Relaxed structures from a DFT study of a Si dangling bond (backed by three Si, a centre of the Pb family) near the interface of SiO2 on Si0.75Ge0.25(110) strained to Si

They can include metastable forms and reference structures, such as a clean host or a free molecule. Learned potentials proposed many of the starting structures, and made any amorphous part.

A reaction's end (Ge24H7O73Si128, charge +1), relaxed in r2SCAN:
232
Lattice="10.8886 0 0 0 11.5491 0 -0.1192 0.8476 31.2664" pbc="T T T"
Si 1.485 4.135 0.536
Si 1.5 0.458 0.598
Si 7.939 2.17 0.613
Si 7.957 6.072 0.612
Si 2.913 6.026 0.662
Si 1.253 7.636 0.664
H 1.717 9.181 0.749
Si 2.945 10.176 0.712
Si 2.933 2.299 0.761
Si 6.675 4.136 0.822
Si 6.722 8.041 0.816
Si 8.067 9.951 0.776
Si 6.628 0.233 0.858
Si 9.491 2.198 2.444
Si 0.023 0.309 2.499
Si 0.01 4.123 2.459
Si 9.437 5.987 2.482
Ge 10.813 7.92 2.626
Si 9.526 9.945 2.596
Si 4.039 6.066 2.716
Si 4.068 9.923 2.742
Si 5.391 0.292 2.81
Si 4.049 2.202 2.791
Ge 5.414 4.136 2.807
Ge 5.436 7.989 2.784
Si 1.242 0.287 4.541
Si 8.177 2.204 4.473
Si 1.281 4.165 4.491
Si 8.185 6.035 4.522
Ge 2.618 2.212 4.649
Si 2.668 6.048 4.6
Si 1.303 7.944 4.61
Ge 2.637 9.914 4.628
Ge 8.195 9.914 4.603
Si 6.806 0.305 4.65
Si 6.847 4.125 4.671
Si 6.835 7.953 4.681
Si 10.855 0.252 6.512
Ge 9.474 2.179 6.489
Ge -0.013 4.157 6.504
Si 4.082 6.047 6.506
Si 9.501 6.09 6.477
Si 5.457 0.262 6.574
Ge 4.073 2.21 6.601
Si 5.465 4.144 6.566
Si -0.023 7.984 6.554
Si 5.434 7.977 6.573
Si 4.08 9.902 6.562
Si 9.518 9.896 6.582
Ge 8.125 6.066 8.433
Ge 1.345 0.271 8.477
Si 6.791 0.269 8.501
Si 2.7 2.223 8.541
Si 8.125 2.193 8.473
Si 1.34 4.112 8.489
Si 6.775 4.106 8.5
Ge 2.721 6.055 8.478
Si 1.34 7.999 8.482
Si 6.75 8.01 8.527
Si 2.737 9.879 8.503
Si 8.147 9.902 8.499
Si 9.49 2.191 10.399
Si -0.012 4.09 10.415
Si 4.08 6.088 10.436
Ge 9.543 6.065 10.409
Si 0.017 8.021 10.437
Si 9.514 9.902 10.418
Si -0.036 11.822 10.443
Si 4.015 2.205 10.473
Ge 5.419 4.128 10.467
Si 5.431 7.99 10.482
Si 4.037 9.866 10.472
Ge 5.407 11.818 10.456
Si 8.135 2.195 12.329
Si 2.68 2.19 12.401
Si 1.321 4.104 12.357
Si 6.784 4.096 12.421
Ge 2.678 6.067 12.359
Ge 8.135 6.056 12.395
Si 1.31 8.022 12.412
Si 6.746 7.995 12.439
Si 2.708 9.903 12.421
Ge 8.164 9.901 12.392
Si 1.345 11.808 12.364
Si 6.779 11.837 12.41
Si 4.058 2.174 14.311
Ge 9.522 2.219 14.261
Si 5.426 4.075 14.339
Si 0.01 4.154 14.303
Ge 4.102 6.068 14.339
Si 9.532 6.065 14.317
Si 5.42 11.828 14.33
Si -0.026 7.982 14.361
Si 5.427 8.036 14.398
Si 4.033 9.922 14.393
Si 9.489 9.868 14.38
Ge 0.017 11.784 14.355
Si 1.457 4.101 16.162
Ge 8.081 6.055 16.208
Si 2.778 2.17 16.269
Ge 8.203 2.195 16.28
Si 6.741 4.093 16.277
Si 2.729 6.037 16.272
Si 8.081 9.911 16.266
Si 6.757 11.829 16.262
Si 1.354 11.85 16.343
Ge 1.308 7.974 16.371
Si 6.696 8.02 16.39
Si 2.712 9.925 16.381
Si 0.191 4.196 18.082
Si 9.52 5.942 18.066
Si 4.111 2.181 18.223
Si 9.668 2.328 18.192
Si 5.44 4.11 18.248
Si 4.035 5.993 18.213
Si 9.413 9.971 18.177
Si 5.452 11.8 18.219
Si 10.667 7.977 18.26
Si -0.032 11.813 18.273
Si 5.292 7.947 18.367
Si 4.006 9.973 18.384
H 3.183 2.168 19.395
O 8.626 2.755 19.398
O 8.598 5.508 19.37
O 1.049 4.34 19.499
O 6.439 11.742 19.539
O 6.383 4.11 19.609
O 3.099 6 19.568
O 8.525 10.105 19.566
O 0.859 11.584 19.639
O 6.111 7.681 19.795
O 3.127 10.264 19.761
Si 7.963 4.131 19.949
Si 1.913 5.345 20.44
Si 0.28 7.928 20.542
Si 7.429 10.869 20.468
Si 1.78 10.647 20.591
O 1.009 6.55 21.025
O 1.079 9.257 21.024
H 9.842 7.964 21.189
Si 6.115 8.199 21.321
O 6.65 9.726 21.313
O 8.272 4.133 21.51
O 8.095 11.902 21.516
O 2.516 4.52 21.68
O 4.633 8.223 21.994
O 1.991 11.464 21.959
O 6.993 7.223 22.295
O 3.129 2.11 22.597
O 4.971 4.004 22.593
Si 3.377 3.701 22.744
Si 7.715 0.848 23.007
O 6.622 2.028 23.014
Si 8.742 4.61 22.957
O 9.198 6.173 23.026
Si 2.112 0.987 23.159
O 9.993 3.733 23.458
Si 8.106 7.285 23.485
O 0.734 1.698 23.63
Si 6.103 3.429 23.614
Si 4.455 8.344 23.598
O 8.426 8.878 23.667
O 9.052 1.288 23.775
O 7.393 4.382 23.848
O 7.032 11.181 23.792
O 3.205 9.276 23.977
Si 10.237 2.298 24.169
O 4.141 6.869 24.216
O 5.823 8.941 24.245
O 2.946 4.063 24.277
Si 7.234 9.725 24.411
O 2.7 11.784 24.476
H 0.396 9.213 24.629
O 0.787 10.065 24.833
O 7.819 6.861 25.048
Si 2.386 10.269 24.96
O 5.357 3.282 25.059
Si 3.908 3.809 25.563
Si 3.626 6.706 25.745
O 10.157 2.537 25.784
O 2.022 6.979 25.84
O 7.585 9.938 25.979
O 10.297 7.157 26.101
O 9.08 4.885 26.32
O 4.007 5.244 26.324
Si 8.818 6.479 26.264
H 6.656 0.736 26.457
O 3.275 2.693 26.534
O 2.854 10.025 26.502
O 4.383 7.853 26.589
Si 9.478 3.443 26.935
Si 0.812 7.048 26.902
Si 6.755 10.923 26.977
O 5.297 10.302 27.194
Si 4.069 9.288 27.267
O 8.144 2.8 27.61
O 8.164 7.033 27.634
O 1.393 1.286 27.797
Si 2.651 2.286 27.948
O 0.894 5.778 27.877
O 0.997 8.32 27.879
O 10.476 3.603 28.208
O 7.46 10.941 28.44
O 9.871 12.051 28.54
O 2.165 3.629 28.724
O 9.649 9.45 28.683
Si 0.794 4.481 28.807
O 3.851 8.906 28.838
O 3.728 1.5 28.875
O 7.346 4.948 28.914
Si 7.475 3.351 28.976
Si 7.437 6.546 28.978
Si 0.315 9.183 29.032
Si 0.539 12.127 28.963
O 5.973 2.783 29.097
O 5.942 7.173 29.077
Si 8.918 10.846 29.07
O 1.077 10.607 29.197
Si 4.777 8.012 29.822
Si 4.795 2.087 29.931
O 8.344 2.937 30.298
O 8.335 6.959 30.283
O 0.662 1.361 30.383
O 0.551 4.9 30.36
O 0.395 8.454 30.49
O 3.789 6.996 30.625
H 3.484 10.607 30.73
O 8.866 10.927 30.682
O 5.413 0.916 30.867
O 4.014 3.137 30.891
O 5.497 9.022 30.861
H 5.579 5.039 30.977

A reaction's end (Ge24H7O73Si128, charge +1), relaxed in r2SCAN:
232
Lattice="10.8886 0 0 0 11.5491 0 -0.1192 0.8476 31.2664" pbc="T T T"
Si 1.484 4.055 0.549
Si 1.314 0.564 0.641
Si 7.917 2.18 0.608
Si 7.961 6.084 0.607
Si 1.469 7.764 0.626
Si 2.896 5.944 0.661
Si 2.921 9.615 0.708
Si 6.639 0.219 0.826
Si 2.955 2.216 0.779
Si 6.668 4.146 0.819
Si 6.688 8.032 0.829
Si 8.063 9.929 0.774
H 1.66 10.553 0.881
Si 9.483 6.043 2.45
Si 9.428 2.255 2.471
Si 0.003 4.131 2.461
Si 10.792 0.353 2.556
Ge 0.029 7.96 2.555
Si 9.518 9.916 2.597
Si 4.038 6.034 2.71
Si 4.065 9.89 2.733
Si 5.385 0.257 2.773
Si 4.064 2.174 2.807
Ge 5.42 4.119 2.812
Ge 5.442 7.958 2.819
Si 1.237 0.28 4.537
Si 8.142 2.208 4.496
Si 1.278 4.163 4.491
Si 8.216 6.042 4.502
Si 6.794 0.287 4.627
Ge 2.611 2.206 4.648
Si 2.67 6.043 4.598
Si 1.3 7.937 4.603
Ge 2.635 9.898 4.621
Ge 8.195 9.9 4.606
Si 6.85 4.142 4.677
Si 6.844 7.938 4.704
Si 10.855 0.245 6.513
Ge 9.471 2.171 6.49
Ge -0.014 4.149 6.505
Si 4.074 6.047 6.51
Si 9.504 6.084 6.475
Si -0.022 7.978 6.55
Si 5.456 0.257 6.562
Ge 4.077 2.21 6.595
Si 5.462 4.152 6.567
Si 5.43 7.973 6.582
Si 4.077 9.902 6.557
Si 9.519 9.889 6.583
Ge 8.124 6.063 8.429
Ge 1.347 0.268 8.477
Si 6.789 0.265 8.493
Si 2.704 2.22 8.538
Si 8.124 2.189 8.474
Si 1.339 4.106 8.489
Si 6.774 4.103 8.5
Ge 2.715 6.052 8.481
Si 1.338 7.996 8.48
Si 6.748 8.006 8.533
Si 2.737 9.874 8.5
Si 8.146 9.898 8.499
Si 9.488 2.187 10.399
Si -0.013 4.086 10.415
Si 4.078 6.085 10.436
Ge 9.543 6.062 10.406
Si 0.015 8.019 10.435
Si 9.512 9.9 10.417
Si -0.036 11.82 10.442
Si 4.015 2.201 10.471
Ge 5.418 4.124 10.466
Si 5.43 7.986 10.486
Si 4.037 9.863 10.47
Ge 5.407 11.814 10.45
Si 8.134 2.191 12.329
Si 2.679 2.187 12.399
Si 1.32 4.101 12.356
Si 6.784 4.093 12.421
Ge 2.677 6.064 12.358
Ge 8.135 6.053 12.393
Si 1.309 8.019 12.41
Si 6.746 7.992 12.441
Si 2.707 9.9 12.419
Ge 8.163 9.898 12.391
Si 1.344 11.805 12.364
Si 6.778 11.833 12.407
Si 4.057 2.171 14.31
Ge 9.521 2.216 14.262
Si 5.426 4.072 14.339
Si 0.009 4.151 14.303
Ge 4.101 6.066 14.337
Si 9.532 6.063 14.315
Si 5.419 11.825 14.328
Si -0.027 7.98 14.36
Si 5.426 8.033 14.4
Si 4.032 9.919 14.392
Si 9.488 9.865 14.379
Ge 0.016 11.781 14.355
Si 1.457 4.098 16.161
Ge 8.08 6.053 16.205
Si 2.777 2.166 16.268
Ge 8.201 2.192 16.28
Si 6.74 4.091 16.276
Si 2.728 6.034 16.269
Si 8.082 9.909 16.265
Si 1.352 11.847 16.345
Si 6.756 11.826 16.26
Ge 1.308 7.972 16.369
Si 6.696 8.018 16.392
Si 2.711 9.922 16.381
Si 0.189 4.194 18.079
Si 9.52 5.941 18.063
Si 4.111 2.178 18.222
Si 9.666 2.325 18.192
Si 5.439 4.108 18.247
Si 4.033 5.991 18.209
Si 9.412 9.966 18.178
Si 5.452 11.797 18.219
Si 10.67 7.974 18.26
Si -0.035 11.81 18.276
Si 5.291 7.944 18.369
Si 4.005 9.972 18.384
H 3.183 2.163 19.393
O 8.625 2.754 19.398
O 8.596 5.508 19.364
O 1.047 4.338 19.497
O 6.44 11.739 19.538
O 6.382 4.109 19.608
O 3.095 6.002 19.562
O 8.518 10.092 19.564
O 0.857 11.582 19.642
O 6.102 7.676 19.801
O 3.127 10.264 19.762
Si 7.962 4.132 19.946
Si 1.913 5.343 20.436
Si 0.282 7.925 20.543
Si 7.426 10.86 20.467
Si 1.78 10.646 20.593
O 1.009 6.547 21.026
O 1.081 9.254 21.025
H 9.844 7.963 21.189
Si 6.108 8.196 21.326
O 6.641 9.724 21.314
O 8.273 4.139 21.506
O 8.099 11.889 21.515
O 2.522 4.514 21.67
O 4.626 8.22 22.001
O 1.991 11.464 21.961
O 6.987 7.222 22.301
O 3.137 2.107 22.597
O 4.981 4.002 22.582
Si 3.386 3.699 22.735
Si 7.723 0.844 23.004
O 6.633 2.027 23.001
Si 8.747 4.613 22.954
O 9.198 6.177 23.025
Si 2.119 0.986 23.161
O 9.999 3.736 23.45
Si 8.105 7.287 23.486
O 0.744 1.703 23.636
Si 6.112 3.426 23.604
Si 4.448 8.343 23.606
O 8.419 8.881 23.667
O 9.063 1.287 23.763
O 7.399 4.381 23.847
O 7.037 11.187 23.802
O 3.193 9.268 23.985
Si 10.241 2.302 24.163
O 4.143 6.868 24.227
O 2.958 4.071 24.266
O 5.814 8.949 24.251
Si 7.229 9.727 24.415
O 2.708 11.782 24.476
H 0.385 9.227 24.693
O 0.789 10.081 24.857
O 5.364 3.272 25.047
Si 2.39 10.271 24.971
O 7.824 6.865 25.05
Si 3.917 3.804 25.55
O 10.148 2.543 25.776
Si 3.626 6.692 25.754
O 2.019 6.944 25.849
O 7.579 9.926 25.985
O 10.301 7.169 26.117
O 9.087 4.898 26.33
O 4.022 5.23 26.323
Si 8.82 6.492 26.271
O 3.272 2.684 26.508
O 2.872 10.03 26.51
H 6.646 12.259 26.509
O 4.372 7.837 26.61
Si 9.479 3.451 26.931
Si 0.817 7.05 26.917
Si 6.756 10.889 27.009
O 5.305 10.262 27.249
Si 4.06 9.268 27.295
O 8.142 2.818 27.609
O 8.153 7.053 27.632
O 1.381 1.313 27.79
Si 2.659 2.291 27.929
O 0.877 5.798 27.921
O 1.031 8.339 27.862
O 10.49 3.592 28.196
O 7.478 10.885 28.462
O 9.866 12.039 28.541
O 2.184 3.637 28.706
O 9.694 9.434 28.706
O 3.74 1.486 28.837
Si 0.8 4.472 28.81
O 7.343 4.972 28.915
O 3.816 8.877 28.861
Si 0.536 12.134 28.943
Si 7.464 3.374 28.968
Si 7.442 6.57 28.985
Si 0.37 9.19 29.041
O 5.951 2.828 29.068
O 5.957 7.218 29.115
Si 8.939 10.816 29.085
O 1.108 10.633 29.172
Si 4.814 2.058 29.894
Si 4.736 7.98 29.852
O 8.325 2.946 30.293
O 8.351 6.969 30.284
O 0.647 1.364 30.379
O 0.548 4.83 30.375
O 0.499 8.484 30.493
O 3.774 6.908 30.609
O 8.888 10.909 30.697
H 3.407 10.983 30.736
O 5.502 0.893 30.779
O 4.01 3.05 30.898
O 5.369 9 30.949
H 5.559 5.046 30.984

A reaction's end (Ge24H7O73Si128, charge +1), relaxed in r2SCAN:
232
Lattice="10.8886 0 0 0 11.5491 0 -0.1192 0.8476 31.2664" pbc="T T T"
Si 2.459 9.868 0.231
Si 1.497 4.09 0.537
Si 1.426 0.398 0.554
Si 7.94 2.169 0.608
Si 7.972 6.079 0.611
Si 1.383 7.812 0.588
Si 2.872 6.021 0.652
Si 6.639 0.221 0.829
Si 2.916 2.213 0.752
Si 6.684 4.139 0.819
Si 6.717 8.041 0.809
Si 8.078 9.943 0.777
H 3.191 9.857 1.692
Si 9.493 2.207 2.442
Si 0.004 0.304 2.495
Si 0.02 4.124 2.451
Si 9.493 6.027 2.454
Ge 0.015 7.959 2.562
Si 9.536 9.929 2.599
Si 4.017 6.045 2.701
Si 5.403 0.316 2.784
Si 4.033 2.198 2.784
Ge 5.409 4.129 2.795
Ge 5.453 7.94 2.791
Si 4.18 9.91 2.955
Si 1.24 0.288 4.536
Si 8.179 2.206 4.468
Si 1.282 4.162 4.489
Si 8.218 6.035 4.498
Si 6.814 0.299 4.641
Si 2.675 6.043 4.603
Si 1.302 7.933 4.604
Ge 8.199 9.905 4.596
Ge 2.619 2.209 4.652
Si 6.856 4.131 4.653
Si 6.852 7.938 4.693
Ge 2.62 9.906 4.704
Si 10.855 0.249 6.509
Ge 9.474 2.178 6.487
Ge -0.009 4.153 6.503
Si 4.085 6.042 6.508
Si 9.504 6.085 6.474
Si -0.022 7.98 6.549
Si 5.466 0.265 6.571
Ge 4.082 2.213 6.598
Si 5.478 4.146 6.557
Si 5.441 7.967 6.579
Si 4.098 9.9 6.604
Si 9.519 9.892 6.58
Ge 8.13 6.062 8.432
Ge 1.348 0.271 8.475
Si 6.798 0.269 8.501
Si 2.707 2.221 8.538
Si 8.13 2.193 8.474
Si 1.343 4.109 8.488
Si 6.779 4.104 8.498
Ge 2.723 6.051 8.48
Si 1.342 7.995 8.479
Si 6.756 8.005 8.533
Si 2.737 9.876 8.526
Si 8.151 9.899 8.499
Si 9.493 2.189 10.4
Si -0.008 4.087 10.416
Si 4.081 6.086 10.437
Ge 9.547 6.062 10.409
Si 0.02 8.019 10.435
Si 9.517 9.9 10.417
Si -0.033 11.821 10.442
Si 4.017 2.202 10.473
Ge 5.421 4.125 10.464
Si 5.434 7.987 10.485
Si 4.042 9.864 10.486
Ge 5.41 11.816 10.454
Si 8.137 2.193 12.33
Si 2.682 2.188 12.401
Si 1.323 4.103 12.358
Si 6.786 4.095 12.419
Ge 2.68 6.065 12.36
Ge 8.137 6.053 12.394
Si 1.311 8.02 12.413
Si 6.749 7.993 12.441
Si 2.709 9.901 12.429
Ge 8.166 9.899 12.391
Si 1.347 11.807 12.365
Si 6.781 11.835 12.409
Si 4.059 2.172 14.311
Ge 9.522 2.218 14.263
Si 5.427 4.073 14.337
Si 0.011 4.152 14.303
Ge 4.103 6.067 14.339
Si 9.533 6.063 14.317
Si 5.421 11.826 14.329
Si -0.026 7.981 14.361
Si 5.429 8.034 14.4
Si 4.034 9.921 14.398
Si 9.489 9.866 14.38
Ge 0.017 11.783 14.355
Si 1.458 4.099 16.161
Ge 8.081 6.054 16.206
Si 2.777 2.167 16.268
Ge 8.202 2.194 16.283
Si 6.741 4.091 16.274
Si 2.728 6.035 16.271
Si 8.082 9.91 16.267
Si 1.352 11.848 16.344
Si 6.757 11.828 16.261
Ge 1.308 7.973 16.371
Si 6.697 8.019 16.392
Si 2.711 9.923 16.384
Si 0.19 4.195 18.08
Si 9.519 5.941 18.065
Si 4.11 2.18 18.221
Si 9.667 2.327 18.195
Si 5.438 4.109 18.243
Si 4.033 5.991 18.211
Si 9.411 9.969 18.18
Si 5.451 11.799 18.218
Si 10.667 7.975 18.26
Si -0.034 11.812 18.275
Si 5.291 7.945 18.367
Si 4.006 9.972 18.386
H 3.183 2.168 19.393
O 8.628 2.756 19.404
O 8.597 5.508 19.368
O 1.048 4.339 19.497
O 6.438 11.742 19.538
O 6.382 4.108 19.603
O 3.099 5.999 19.566
O 8.521 10.1 19.567
O 0.86 11.582 19.639
O 6.106 7.677 19.797
O 3.129 10.263 19.764
Si 7.96 4.133 19.948
Si 1.913 5.343 20.438
Si 0.281 7.926 20.543
Si 7.423 10.865 20.468
Si 1.78 10.645 20.592
O 1.009 6.548 21.025
O 1.079 9.255 21.023
H 9.843 7.962 21.189
Si 6.108 8.197 21.323
O 6.638 9.726 21.311
O 8.256 4.142 21.511
O 8.09 11.897 21.518
O 2.515 4.514 21.675
O 4.626 8.214 21.996
O 1.99 11.463 21.96
O 6.99 7.224 22.296
O 3.13 2.106 22.6
O 4.97 4.004 22.592
Si 3.376 3.699 22.742
Si 7.711 0.846 23.008
O 6.623 2.031 23.014
Si 8.735 4.613 22.957
O 9.195 6.175 23.027
Si 2.11 0.985 23.16
O 9.986 3.73 23.446
Si 8.105 7.291 23.484
O 0.732 1.699 23.628
Si 6.101 3.43 23.615
Si 4.445 8.338 23.601
O 8.419 8.885 23.663
O 9.05 1.282 23.774
O 7.021 11.183 23.793
O 7.389 4.385 23.854
O 3.195 9.273 23.977
Si 10.232 2.298 24.163
O 4.126 6.865 24.222
O 5.814 8.938 24.244
O 2.941 4.065 24.272
Si 7.223 9.726 24.409
O 2.695 11.78 24.478
H 0.376 9.216 24.679
O 0.778 10.073 24.831
O 7.824 6.874 25.049
Si 2.378 10.265 24.961
O 5.35 3.28 25.058
Si 3.899 3.804 25.56
O 10.15 2.545 25.775
Si 3.619 6.701 25.754
O 2.018 6.982 25.868
O 7.571 9.938 25.979
O 10.299 7.178 26.124
O 9.083 4.901 26.313
O 3.996 5.234 26.327
Si 8.819 6.495 26.269
H 6.642 0.734 26.465
O 3.258 2.679 26.518
O 2.846 10.015 26.503
O 4.386 7.846 26.591
Si 9.474 3.457 26.924
Si 0.811 7.075 26.932
Si 6.738 10.918 26.978
O 5.28 10.299 27.196
Si 4.06 9.276 27.271
O 8.14 2.815 27.6
O 8.152 7.046 27.632
O 1.385 1.269 27.804
Si 2.644 2.279 27.938
O 0.886 5.819 27.929
O 0.999 8.376 27.878
O 10.482 3.613 28.188
O 7.436 10.926 28.445
O 9.843 12.039 28.496
O 2.163 3.629 28.703
O 9.642 9.456 28.673
Si 0.793 4.486 28.812
O 3.835 8.89 28.84
O 3.727 1.49 28.856
O 7.352 4.959 28.912
Si 7.462 3.361 28.963
Si 7.432 6.557 28.979
Si 0.487 12.17 28.967
O 5.95 2.813 29.065
O 5.937 7.181 29.082
Si 0.294 9.18 29.064
Si 8.896 10.842 29.062
O 1.035 10.643 29.321
Si 4.759 7.997 29.833
Si 4.804 2.07 29.907
O 8.322 2.928 30.285
O 8.332 6.973 30.279
O 0.555 1.462 30.355
O 0.545 4.859 30.371
O 0.367 8.411 30.486
O 3.786 6.967 30.629
H 3.546 10.742 30.655
O 8.868 10.934 30.674
O 5.481 0.901 30.801
O 4.015 3.079 30.901
O 5.467 9.015 30.877
H 5.589 5.039 30.97

A reaction's end (Ge24H7O73Si128, charge +1), relaxed in HSE06:
232
Lattice="10.8886 0 0 0 11.5491 0 -0.1192 0.8476 31.2664" pbc="T T T"
Si 1.486 4.133 0.546
Si 1.507 0.454 0.623
Si 7.936 2.175 0.635
Si 7.951 6.071 0.621
Si 2.913 6.026 0.673
Si 1.258 7.643 0.682
Si 2.946 10.167 0.741
Si 2.933 2.299 0.779
Si 6.671 4.138 0.841
Si 6.717 8.04 0.828
H 1.704 9.192 0.797
Si 8.055 9.954 0.785
Si 6.62 0.239 0.875
Si 0.019 0.31 2.511
Si 9.49 2.2 2.461
Si 0.007 4.125 2.465
Si 9.431 5.984 2.49
Ge 10.804 7.919 2.639
Si 9.522 9.948 2.599
Si 4.036 6.065 2.727
Si 5.39 0.294 2.828
Si 4.051 2.202 2.805
Ge 5.413 4.138 2.827
Ge 5.434 7.986 2.798
Si 4.073 9.923 2.767
Si 1.236 0.287 4.549
Si 8.176 2.205 4.482
Si 1.278 4.168 4.494
Si 8.186 6.034 4.529
Si 2.665 6.049 4.607
Si 1.3 7.943 4.618
Ge 2.633 9.915 4.643
Ge 8.195 9.915 4.608
Si 6.807 0.308 4.661
Ge 2.612 2.213 4.657
Si 6.851 4.126 4.686
Si 6.837 7.951 4.692
Si 10.854 0.25 6.518
Ge 9.474 2.179 6.495
Ge -0.014 4.159 6.509
Si 4.083 6.048 6.507
Si 9.502 6.093 6.479
Si 5.458 0.263 6.581
Ge 4.074 2.211 6.606
Si 5.465 4.146 6.573
Si -0.024 7.986 6.56
Si 5.434 7.978 6.578
Si 4.083 9.902 6.57
Si 9.518 9.896 6.587
Ge 8.124 6.069 8.432
Ge 1.347 0.271 8.479
Si 6.792 0.269 8.504
Si 2.7 2.224 8.544
Si 8.124 2.194 8.476
Si 1.341 4.113 8.491
Si 6.775 4.107 8.502
Ge 2.721 6.057 8.478
Si 1.341 8.002 8.482
Si 6.749 8.013 8.53
Si 2.74 9.878 8.506
Si 8.146 9.903 8.5
Si 9.49 2.191 10.396
Si -0.011 4.089 10.413
Si 4.082 6.093 10.434
Ge 9.547 6.067 10.405
Si 0.019 8.026 10.434
Si 9.514 9.904 10.414
Si -0.037 11.823 10.441
Si 4.013 2.206 10.472
Ge 5.417 4.129 10.466
Si 5.432 7.992 10.483
Si 4.038 9.864 10.472
Ge 5.406 11.818 10.455
Si 8.136 2.196 12.322
Si 2.678 2.19 12.395
Si 1.322 4.104 12.351
Si 6.786 4.096 12.416
Ge 2.677 6.07 12.354
Ge 8.136 6.057 12.389
Si 1.31 8.027 12.406
Si 6.746 7.997 12.437
Si 2.709 9.904 12.416
Ge 8.164 9.902 12.388
Si 1.347 11.807 12.356
Si 6.781 11.839 12.407
Ge 9.527 2.221 14.25
Si 4.059 2.174 14.298
Si 5.425 4.073 14.327
Si 0.014 4.157 14.296
Ge 4.105 6.071 14.331
Si 9.537 6.068 14.307
Ge 0.02 11.782 14.345
Si 5.42 11.829 14.322
Si -0.024 7.984 14.352
Si 5.428 8.04 14.393
Si 4.034 9.924 14.385
Si 9.49 9.866 14.375
Si 1.465 4.101 16.148
Ge 8.079 6.059 16.191
Si 6.758 11.829 16.25
Si 2.783 2.171 16.254
Ge 8.205 2.196 16.267
Si 6.746 4.092 16.255
Si 2.731 6.038 16.265
Si 8.08 9.912 16.256
Si 1.361 11.852 16.329
Ge 1.308 7.976 16.362
Si 6.693 8.024 16.386
Si 2.712 9.926 16.368
Si 9.522 5.941 18.047
Si 0.197 4.2 18.065
Si 4.121 2.182 18.2
Si 9.678 2.332 18.172
Si 5.452 4.106 18.222
Si 4.043 5.985 18.201
Si 10.659 7.98 18.244
Si 9.413 9.98 18.164
Si 5.453 11.797 18.205
Si -0.027 11.818 18.252
Si 5.285 7.948 18.361
Si 4.001 9.977 18.371
O 8.605 5.5 19.347
H 3.196 2.176 19.371
O 8.646 2.754 19.384
O 1.05 4.346 19.482
O 6.432 11.731 19.526
O 6.398 4.098 19.575
O 3.12 5.968 19.558
O 8.534 10.127 19.553
O 0.861 11.593 19.618
O 3.124 10.279 19.744
O 6.095 7.688 19.791
Si 7.973 4.126 19.926
Si 1.92 5.34 20.424
Si 0.287 7.929 20.521
Si 7.428 10.872 20.456
Si 1.775 10.656 20.571
O 1.03 6.56 20.992
O 1.079 9.263 20.99
H 9.86 7.957 21.185
Si 6.119 8.202 21.317
O 6.662 9.722 21.296
O 8.271 4.133 21.487
O 8.079 11.908 21.509
O 2.5 4.521 21.677
O 1.964 11.464 21.947
O 4.643 8.231 21.998
O 6.995 7.228 22.29
O 3.086 2.108 22.58
O 4.948 3.978 22.58
Si 3.354 3.692 22.736
Si 8.723 4.602 22.94
Si 7.701 0.838 23.003
O 6.608 2.016 23.019
O 9.184 6.161 23.017
Si 2.081 0.983 23.149
O 9.96 3.718 23.454
Si 8.103 7.277 23.484
O 0.704 1.686 23.63
Si 6.084 3.419 23.602
Si 4.462 8.348 23.601
O 8.43 8.866 23.667
O 9.031 1.273 23.78
O 7.365 4.384 23.815
O 7.022 11.163 23.775
O 3.225 9.296 23.974
Si 10.21 2.289 24.171
O 4.121 6.881 24.216
O 2.937 4.052 24.27
O 5.835 8.922 24.251
Si 7.24 9.717 24.405
O 2.683 11.789 24.462
H 0.437 9.2 24.574
O 0.805 10.038 24.851
O 5.346 3.282 25.049
O 7.828 6.853 25.048
Si 2.399 10.275 24.959
Si 3.9 3.809 25.554
Si 3.612 6.708 25.743
O 10.131 2.535 25.783
O 2.011 6.974 25.85
O 7.599 9.946 25.965
O 10.291 7.139 26.126
O 9.06 4.877 26.328
O 4.001 5.244 26.306
Si 8.81 6.47 26.274
H 6.647 0.733 26.448
O 3.273 2.698 26.534
O 2.883 10.042 26.496
O 4.37 7.848 26.592
Si 9.473 3.444 26.942
Si 0.809 7.05 26.918
Si 6.769 10.921 26.968
O 5.323 10.28 27.198
Si 4.082 9.286 27.267
O 8.153 2.803 27.643
O 8.148 7.022 27.64
O 1.407 1.289 27.82
O 0.906 5.795 27.907
O 0.993 8.328 27.884
Si 2.66 2.295 27.952
O 10.489 3.617 28.196
O 7.485 10.949 28.421
O 9.891 12.05 28.565
O 2.171 3.637 28.72
O 9.661 9.455 28.711
Si 0.802 4.486 28.813
O 3.865 8.909 28.838
O 3.746 1.52 28.875
O 7.341 4.947 28.937
Si 7.484 3.356 29.005
Si 7.431 6.543 28.991
Si 0.327 9.189 29.044
Si 0.558 12.125 28.982
O 5.988 2.781 29.136
O 5.937 7.167 29.093
Si 8.926 10.851 29.08
O 1.094 10.606 29.203
Si 4.777 8.013 29.83
Si 4.795 2.096 29.95
O 8.353 2.954 30.328
O 8.325 6.957 30.295
O 0.682 1.345 30.406
O 0.562 4.886 30.369
O 0.417 8.468 30.503
O 3.78 7.01 30.635
O 8.838 10.933 30.687
H 3.474 10.59 30.757
O 5.396 0.926 30.895
O 4.004 3.141 30.903
O 5.497 9.016 30.872
H 5.57 5.035 31
